Relaxed structures from a DFT study of the etch step (*Si)(*SiH)SiF2 + HCl(g) → (*Si)SiClF2 + *SiH2 (HCl breaking the Si-Si chain bond; once the site has reacted with 1 HF) on Si(110), with one H on each top Si atom

They can include metastable forms, forms that only their symmetry keeps from distorting, and reference structures, such as a clean host or a free molecule. Many lattices were held, and may come from another functional. Learned potentials proposed many of the starting structures, and made any amorphous part.

A slab (1 Cl, 2 F, 25 H and 60 Si atoms), relaxed in r2SCAN+rVV10 with the first 24 atoms held:
88
Lattice="11.531 0 0 0 10.8715 0 0 0 25" pbc="T T F"
H 0 0.874 6
H 3.844 0.874 6
H 7.687 0.874 6
H 1.922 3.203 6
H 5.766 3.203 6
H 9.609 3.203 6
H 0 6.309 6
H 3.844 6.309 6
H 7.687 6.309 6
H 1.922 8.639 6
H 5.766 8.639 6
H 9.609 8.639 6
Si 0 0 7.214
Si 3.844 0 7.214
Si 7.687 0 7.214
Si 1.922 4.077 7.214
Si 5.766 4.077 7.214
Si 9.609 4.077 7.214
Si 0 5.436 7.214
Si 3.844 5.436 7.214
Si 7.687 5.436 7.214
Si 1.922 9.513 7.214
Si 5.766 9.513 7.214
Si 9.609 9.513 7.214
Si 3.851 1.366 9.123
Si 7.685 1.363 9.133
Si 11.515 1.373 9.115
Si 1.922 2.709 9.121
Si 9.599 2.725 9.126
Si 0.004 6.791 9.122
Si 3.851 6.792 9.12
Si 7.685 6.785 9.135
Si 9.611 8.143 9.12
Si 1.925 8.153 9.123
Si 5.771 8.153 9.125
Si 5.764 2.73 9.154
Si 3.856 0.015 11.042
Si 11.507 0.028 11.031
Si 1.928 4.06 11.038
Si 0.007 5.411 11.024
Si 3.837 5.43 11.035
Si 5.779 9.526 11.032
Si 9.61 9.498 11.033
Si 1.902 9.578 10.991
Si 7.707 10.869 11.049
Si 5.767 4.062 11.119
Si 9.608 4.061 11.06
Si 7.685 5.416 11.056
Si 3.751 6.933 12.83
Si 0.01 6.795 12.908
Si 9.602 8.101 12.924
Si 5.745 8.161 12.935
Si 1.85 8.252 12.893
Si 3.861 1.339 12.989
Si 7.731 1.29 13.015
Si 0.01 1.359 12.974
Si 1.945 2.709 12.966
Si 5.812 2.652 13.043
Si 9.62 2.715 12.997
Si 7.65 6.771 12.969
H 5.01 4.963 14.331
Si 3.721 5.63 14.724
Si 1.96 4.115 14.846
Si 0.058 5.471 14.833
Si 9.657 9.417 14.839
Si 9.691 4.125 14.885
Si 7.749 5.445 14.916
Si 1.918 9.523 14.863
Si 5.763 9.469 14.872
Si 7.737 10.723 14.897
Si 3.857 10.835 14.889
Si 11.52 10.841 14.87
Si 6.192 3.691 15.148
F 7.151 2.646 15.928
H 0.065 6.347 16.043
H 3.975 6.369 15.987
H 9.704 8.534 16.044
H 1.906 8.587 16.027
H 3.863 0.843 16.096
H 11.469 0.833 16.089
H 2.02 3.321 16.106
H 9.752 3.29 16.118
H 7.774 6.357 16.107
H 5.731 8.562 16.059
H 7.822 0.552 16.2
F 5.013 3.688 16.251
H 6.503 6.355 17.57
Cl 5.736 6.451 18.595

A slab (1 Cl, 2 F, 25 H and 60 Si atoms), relaxed in r2SCAN+rVV10 with the first 24 atoms held:
88
Lattice="11.531 0 0 0 10.8715 0 0 0 25" pbc="T T F"
H 0 0.874 6
H 3.844 0.874 6
H 7.687 0.874 6
H 1.922 3.203 6
H 5.766 3.203 6
H 9.609 3.203 6
H 0 6.309 6
H 3.844 6.309 6
H 7.687 6.309 6
H 1.922 8.639 6
H 5.766 8.639 6
H 9.609 8.639 6
Si 0 0 7.214
Si 3.844 0 7.214
Si 7.687 0 7.214
Si 1.922 4.077 7.214
Si 5.766 4.077 7.214
Si 9.609 4.077 7.214
Si 0 5.436 7.214
Si 3.844 5.436 7.214
Si 7.687 5.436 7.214
Si 1.922 9.513 7.214
Si 5.766 9.513 7.214
Si 9.609 9.513 7.214
Si 3.852 1.365 9.124
Si 7.685 1.362 9.133
Si 11.515 1.374 9.114
Si 1.923 2.708 9.119
Si 9.599 2.726 9.126
Si 0.003 6.79 9.122
Si 3.851 6.792 9.121
Si 7.686 6.785 9.136
Si 9.611 8.143 9.119
Si 1.924 8.153 9.123
Si 5.771 8.154 9.126
Si 5.765 2.73 9.154
Si 3.857 0.012 11.041
Si 11.508 0.03 11.03
Si 1.928 4.059 11.036
Si 0.008 5.411 11.025
Si 3.837 5.429 11.035
Si 5.781 9.525 11.033
Si 9.613 9.498 11.032
Si 1.901 9.577 10.991
Si 7.709 10.869 11.049
Si 5.768 4.062 11.116
Si 9.608 4.061 11.06
Si 7.686 5.416 11.057
Si 3.754 6.933 12.831
Si 0.013 6.791 12.912
Si 9.604 8.098 12.921
Si 5.751 8.155 12.934
Si 1.851 8.252 12.894
Si 3.859 1.338 12.987
Si 7.731 1.293 13.013
Si 0.008 1.36 12.974
Si 1.944 2.709 12.963
Si 5.808 2.653 13.039
Si 9.619 2.719 12.999
Si 7.655 6.765 12.975
H 5.011 4.974 14.349
Si 3.711 5.634 14.728
Si 1.958 4.108 14.847
Si 0.057 5.466 14.839
Si 9.661 9.413 14.836
Si 9.685 4.127 14.891
Si 7.752 5.46 14.937
Si 1.918 9.526 14.863
Si 5.764 9.467 14.868
Si 7.739 10.717 14.889
Si 3.86 10.835 14.889
Si 11.519 10.844 14.871
Si 6.179 3.72 15.131
F 7.134 2.641 15.908
H 0.071 6.348 16.044
H 3.958 6.371 15.993
H 9.705 8.537 16.045
H 1.908 8.588 16.027
H 3.871 0.842 16.097
H 11.464 0.834 16.09
H 2.033 3.304 16.099
H 9.75 3.28 16.116
H 7.752 6.361 16.128
H 5.734 8.564 16.057
H 7.827 0.535 16.197
F 5.024 3.699 16.262
H 7.753 2.361 17.716
Cl 8.278 2.191 18.877

A slab (1 Cl, 2 F, 25 H and 60 Si atoms), relaxed in r2SCAN+rVV10 with the first 24 atoms held:
88
Lattice="11.531 0 0 0 10.8715 0 0 0 25" pbc="T T F"
H 0 0.874 6
H 3.844 0.874 6
H 7.687 0.874 6
H 1.922 3.203 6
H 5.766 3.203 6
H 9.609 3.203 6
H 0 6.309 6
H 3.844 6.309 6
H 7.687 6.309 6
H 1.922 8.639 6
H 5.766 8.639 6
H 9.609 8.639 6
Si 0 0 7.214
Si 3.844 0 7.214
Si 7.687 0 7.214
Si 1.922 4.077 7.214
Si 5.766 4.077 7.214
Si 9.609 4.077 7.214
Si 0 5.436 7.214
Si 3.844 5.436 7.214
Si 7.687 5.436 7.214
Si 1.922 9.513 7.214
Si 5.766 9.513 7.214
Si 9.609 9.513 7.214
Si 3.852 1.365 9.123
Si 7.685 1.362 9.133
Si 11.515 1.375 9.114
Si 1.923 2.708 9.12
Si 9.598 2.726 9.126
Si 0.003 6.79 9.12
Si 3.851 6.792 9.121
Si 7.685 6.785 9.136
Si 9.611 8.143 9.119
Si 1.924 8.153 9.122
Si 5.771 8.154 9.126
Si 5.765 2.73 9.155
Si 3.857 0.012 11.041
Si 11.507 0.031 11.029
Si 1.928 4.059 11.037
Si 0.007 5.411 11.021
Si 3.837 5.43 11.037
Si 5.782 9.526 11.034
Si 9.613 9.499 11.031
Si 1.901 9.578 10.99
Si 7.709 10.87 11.05
Si 5.766 4.061 11.12
Si 9.608 4.061 11.061
Si 7.684 5.415 11.056
Si 3.752 6.932 12.834
Si 0.012 6.792 12.904
Si 9.604 8.099 12.92
Si 5.748 8.157 12.935
Si 1.85 8.252 12.892
Si 3.859 1.337 12.987
Si 7.732 1.293 13.015
Si 0.008 1.36 12.974
Si 1.944 2.708 12.965
Si 5.808 2.651 13.043
Si 9.619 2.721 13.003
Si 7.653 6.768 12.97
H 5.009 4.964 14.34
Si 3.717 5.628 14.727
Si 1.958 4.11 14.846
Si 0.063 5.473 14.832
Si 9.659 9.415 14.835
Si 9.691 4.132 14.896
Si 7.744 5.446 14.92
Si 1.916 9.522 14.863
Si 5.765 9.47 14.869
Si 7.74 10.722 14.896
Si 3.856 10.833 14.888
Si 11.519 10.842 14.87
Si 6.192 3.69 15.148
F 7.144 2.634 15.921
H 0.086 6.365 16.028
H 3.966 6.365 15.993
H 9.71 8.532 16.04
H 1.904 8.585 16.027
H 3.863 0.84 16.096
H 11.465 0.831 16.09
H 2.019 3.31 16.102
H 9.751 3.291 16.124
H 7.726 6.358 16.112
H 5.736 8.565 16.058
H 7.826 0.546 16.201
F 5.021 3.698 16.26
H 9.082 6.471 17.532
Cl 9.821 6.531 18.58

A slab (1 Cl, 2 F, 25 H and 60 Si atoms), relaxed in r2SCAN+rVV10 with the first 24 atoms held:
88
Lattice="11.531 0 0 0 10.8715 0 0 0 25" pbc="T T F"
H 0 0.874 6
H 3.844 0.874 6
H 7.687 0.874 6
H 1.922 3.203 6
H 5.766 3.203 6
H 9.609 3.203 6
H 0 6.309 6
H 3.844 6.309 6
H 7.687 6.309 6
H 1.922 8.639 6
H 5.766 8.639 6
H 9.609 8.639 6
Si 0 0 7.214
Si 3.844 0 7.214
Si 7.687 0 7.214
Si 1.922 4.077 7.214
Si 5.766 4.077 7.214
Si 9.609 4.077 7.214
Si 0 5.436 7.214
Si 3.844 5.436 7.214
Si 7.687 5.436 7.214
Si 1.922 9.513 7.214
Si 5.766 9.513 7.214
Si 9.609 9.513 7.214
Si 3.852 1.366 9.123
Si 7.685 1.362 9.133
Si 11.515 1.375 9.113
Si 1.922 2.708 9.119
Si 9.599 2.726 9.126
Si 0.003 6.79 9.122
Si 3.851 6.792 9.12
Si 7.685 6.785 9.136
Si 9.61 8.143 9.12
Si 1.924 8.153 9.123
Si 5.771 8.154 9.126
Si 5.765 2.73 9.155
Si 3.858 0.013 11.041
Si 11.507 0.03 11.028
Si 1.927 4.059 11.036
Si 0.006 5.411 11.024
Si 3.837 5.428 11.034
Si 5.781 9.526 11.033
Si 9.612 9.499 11.032
Si 1.902 9.578 10.99
Si 7.708 10.87 11.049
Si 5.767 4.062 11.12
Si 9.607 4.06 11.06
Si 7.685 5.416 11.056
Si 3.755 6.935 12.826
Si 0.01 6.795 12.909
Si 9.602 8.102 12.922
Si 5.751 8.157 12.934
Si 1.851 8.252 12.891
Si 3.859 1.337 12.989
Si 7.73 1.292 13.016
Si 0.007 1.358 12.973
Si 1.943 2.706 12.962
Si 5.808 2.654 13.047
Si 9.618 2.717 12.999
Si 7.655 6.766 12.971
H 5.007 4.972 14.366
Si 3.706 5.638 14.721
Si 1.954 4.111 14.839
Si 0.055 5.469 14.833
Si 9.656 9.415 14.839
Si 9.685 4.128 14.887
Si 7.758 5.468 14.934
Si 1.917 9.522 14.862
Si 5.765 9.464 14.872
Si 7.736 10.722 14.897
Si 3.859 10.83 14.888
Si 11.519 10.84 14.869
Si 6.208 3.71 15.141
F 7.148 2.65 15.926
H 0.072 6.348 16.04
H 3.935 6.379 15.989
H 9.7 8.533 16.045
H 1.908 8.584 16.025
H 3.864 0.84 16.096
H 11.469 0.831 16.088
H 2.026 3.313 16.097
H 9.747 3.289 16.117
H 7.771 6.368 16.123
H 5.733 8.557 16.059
H 7.818 0.552 16.2
F 5.037 3.706 16.28
H 5.316 4.85 17.887
Cl 5.715 5.827 18.621

A slab (1 Cl, 2 F, 25 H and 60 Si atoms), relaxed in r2SCAN+rVV10 with the first 24 atoms held:
88
Lattice="11.531 0 0 0 10.8715 0 0 0 25" pbc="T T F"
H 0 0.874 6
H 3.844 0.874 6
H 7.687 0.874 6
H 1.922 3.203 6
H 5.766 3.203 6
H 9.609 3.203 6
H 0 6.309 6
H 3.844 6.309 6
H 7.687 6.309 6
H 1.922 8.639 6
H 5.766 8.639 6
H 9.609 8.639 6
Si 0 0 7.214
Si 3.844 0 7.214
Si 7.687 0 7.214
Si 1.922 4.077 7.214
Si 5.766 4.077 7.214
Si 9.609 4.077 7.214
Si 0 5.436 7.214
Si 3.844 5.436 7.214
Si 7.687 5.436 7.214
Si 1.922 9.513 7.214
Si 5.766 9.513 7.214
Si 9.609 9.513 7.214
Si 0.01 1.387 9.1
Si 3.855 1.365 9.131
Si 7.672 1.368 9.127
Si 1.939 2.719 9.118
Si 9.6 2.708 9.111
Si 0.001 6.791 9.115
Si 3.855 6.776 9.143
Si 7.671 6.785 9.121
Si 1.929 8.144 9.118
Si 9.603 8.146 9.113
Si 5.76 8.156 9.128
Si 5.764 2.74 9.197
Si 7.673 0.017 11.044
Si 0.012 0.05 11.008
Si 9.596 4.051 11.025
Si 0.003 5.379 10.989
Si 7.685 5.418 11.035
Si 1.912 9.544 11
Si 5.756 9.527 11.037
Si 9.627 9.583 10.967
Si 3.841 0.015 11.052
Si 1.937 4.046 11.052
Si 3.847 5.415 11.078
Si 5.764 4.054 11.22
Si 11.528 6.779 12.837
Si 7.763 6.906 12.822
Si 9.685 8.192 12.81
Si 3.83 6.838 12.933
Si 1.889 8.144 12.861
Si 5.781 8.16 12.935
Si 3.806 1.279 13.047
Si 7.708 1.289 13.032
Si 11.526 1.375 12.954
Si 1.927 2.72 13.001
Si 9.589 2.711 12.957
Si 5.753 2.611 13.206
H 6.519 4.928 14.522
Si 7.801 5.629 14.731
Si 9.581 4.136 14.815
Si 11.465 5.492 14.77
Si 1.839 9.417 14.8
Si 9.696 9.403 14.779
Si 11.528 10.843 14.825
Si 1.822 4.154 14.865
Si 5.792 9.446 14.892
Si 3.779 10.674 14.897
Si 7.79 10.705 14.888
Si 3.529 5.752 14.981
H 4.835 5.244 15.453
Si 5.57 2.856 15.633
H 11.466 6.378 15.973
H 7.721 6.474 15.951
H 3.122 6.773 15.984
H 9.755 8.483 15.953
H 1.723 8.552 16.008
H 8.047 0.626 16.119
H 11.522 0.8 16.068
F 5.875 1.362 16.11
F 4.059 2.992 16.115
H 9.584 3.325 16.067
H 1.666 3.361 16.113
H 5.791 8.505 16.053
H 3.598 0.57 16.154
Cl 6.639 3.861 17.069

A slab (1 Cl, 2 F, 25 H and 60 Si atoms), relaxed in r2SCAN+rVV10 with the first 24 atoms held:
88
Lattice="11.531 0 0 0 10.8715 0 0 0 25" pbc="T T F"
H 0 0.874 6
H 3.844 0.874 6
H 7.687 0.874 6
H 1.922 3.203 6
H 5.766 3.203 6
H 9.609 3.203 6
H 0 6.309 6
H 3.844 6.309 6
H 7.687 6.309 6
H 1.922 8.639 6
H 5.766 8.639 6
H 9.609 8.639 6
Si 0 0 7.214
Si 3.844 0 7.214
Si 7.687 0 7.214
Si 1.922 4.077 7.214
Si 5.766 4.077 7.214
Si 9.609 4.077 7.214
Si 0 5.436 7.214
Si 3.844 5.436 7.214
Si 7.687 5.436 7.214
Si 1.922 9.513 7.214
Si 5.766 9.513 7.214
Si 9.609 9.513 7.214
Si 0 1.381 9.104
Si 3.855 1.361 9.134
Si 7.675 1.361 9.134
Si 1.932 2.711 9.118
Si 9.599 2.711 9.118
Si 0 6.792 9.121
Si 3.852 6.787 9.125
Si 7.681 6.788 9.125
Si 1.927 8.149 9.119
Si 9.606 8.15 9.119
Si 5.766 8.156 9.128
Si 5.765 2.735 9.172
Si 0.001 0.039 11.014
Si 1.929 4.046 11.046
Si 9.602 4.046 11.045
Si 0 5.39 11.007
Si 3.843 5.407 11.03
Si 7.688 5.407 11.03
Si 5.766 9.528 11.038
Si 1.914 9.56 10.995
Si 9.618 9.561 10.994
Si 3.852 0.023 11.07
Si 7.68 0.025 11.069
Si 5.765 4.052 11.163
Si 0 6.779 12.874
Si 3.799 6.861 12.852
Si 7.734 6.86 12.852
Si 5.767 8.145 12.93
Si 1.873 8.177 12.862
Si 9.659 8.178 12.862
Si 3.856 1.326 13.048
Si 7.676 1.326 13.047
Si 0 1.355 12.963
Si 1.934 2.696 12.98
Si 9.597 2.696 12.979
Si 5.766 2.719 13.164
H 4.838 4.889 14.788
H 6.689 4.895 14.786
Si 11.53 5.473 14.809
Si 3.554 5.671 14.825
Si 7.976 5.67 14.825
Si 1.878 9.437 14.816
Si 9.654 9.438 14.817
Si 0.001 10.829 14.846
Si 1.862 4.096 14.859
Si 9.668 4.095 14.86
Si 5.766 9.426 14.879
Si 3.814 10.722 14.901
Si 7.718 10.722 14.9
Si 5.765 3.504 15.531
F 4.478 2.639 15.954
F 7.054 2.641 15.953
H 11.53 6.351 16.018
H 3.576 6.543 16.023
H 7.954 6.543 16.024
H 1.816 8.526 15.998
H 9.715 8.527 15.999
H 0.001 0.807 16.075
H 1.864 3.321 16.13
H 9.668 3.317 16.129
H 5.767 8.499 16.051
H 3.721 0.543 16.208
H 7.809 0.543 16.207
Cl 5.767 4.734 17.253

A slab (1 Cl, 2 F, 25 H and 60 Si atoms), relaxed in r2SCAN+rVV10 with the first 24 atoms held:
88
Lattice="11.531 0 0 0 10.8715 0 0 0 25" pbc="T T F"
H 0 0.874 6
H 3.844 0.874 6
H 7.687 0.874 6
H 1.922 3.203 6
H 5.766 3.203 6
H 9.609 3.203 6
H 0 6.31 6
H 3.844 6.31 6
H 7.687 6.31 6
H 1.922 8.639 6
H 5.766 8.639 6
H 9.609 8.639 6
Si 0 0 7.214
Si 3.844 0 7.214
Si 7.687 0 7.214
Si 1.922 4.077 7.214
Si 5.766 4.077 7.214
Si 9.609 4.077 7.214
Si 0 5.436 7.214
Si 3.844 5.436 7.214
Si 7.687 5.436 7.214
Si 1.922 9.513 7.214
Si 5.766 9.513 7.214
Si 9.609 9.513 7.214
Si 0.01 1.387 9.1
Si 3.855 1.366 9.131
Si 7.672 1.368 9.127
Si 1.939 2.72 9.119
Si 9.6 2.708 9.11
Si 0.001 6.791 9.115
Si 3.854 6.776 9.144
Si 7.671 6.786 9.121
Si 1.929 8.144 9.119
Si 9.604 8.146 9.113
Si 5.759 8.156 9.128
Si 5.764 2.74 9.197
Si 7.672 0.016 11.043
Si 0.012 0.051 11.009
Si 9.595 4.052 11.025
Si 0.002 5.38 10.989
Si 7.685 5.419 11.035
Si 1.911 9.544 11.002
Si 5.755 9.527 11.037
Si 9.627 9.583 10.967
Si 3.839 0.015 11.052
Si 1.936 4.046 11.053
Si 3.846 5.415 11.08
Si 5.764 4.055 11.218
Si 11.528 6.779 12.837
Si 7.762 6.908 12.821
Si 9.685 8.193 12.81
Si 3.831 6.835 12.937
Si 1.89 8.142 12.862
Si 5.779 8.161 12.935
Si 3.807 1.28 13.046
Si 7.709 1.287 13.03
Si 11.526 1.379 12.953
Si 1.928 2.722 13.004
Si 9.587 2.712 12.956
Si 5.757 2.611 13.202
H 6.508 4.937 14.531
Si 7.795 5.633 14.732
Si 9.575 4.136 14.813
Si 11.461 5.49 14.77
Si 1.835 9.42 14.799
Si 9.696 9.405 14.779
Si 11.527 10.847 14.823
Si 1.823 4.156 14.869
Si 5.79 9.446 14.893
Si 3.777 10.674 14.896
Si 7.788 10.704 14.888
Si 3.516 5.77 14.995
H 4.817 5.295 15.516
Si 5.577 2.847 15.627
H 11.459 6.377 15.973
H 7.723 6.477 15.952
H 3.067 6.805 15.965
H 9.757 8.485 15.953
H 1.714 8.564 16.012
H 8.046 0.627 16.118
H 11.523 0.801 16.067
F 5.865 1.352 16.108
F 4.066 3.004 16.103
H 9.58 3.324 16.063
H 1.666 3.36 16.115
H 5.788 8.504 16.053
H 3.592 0.57 16.153
Cl 6.651 3.847 17.063
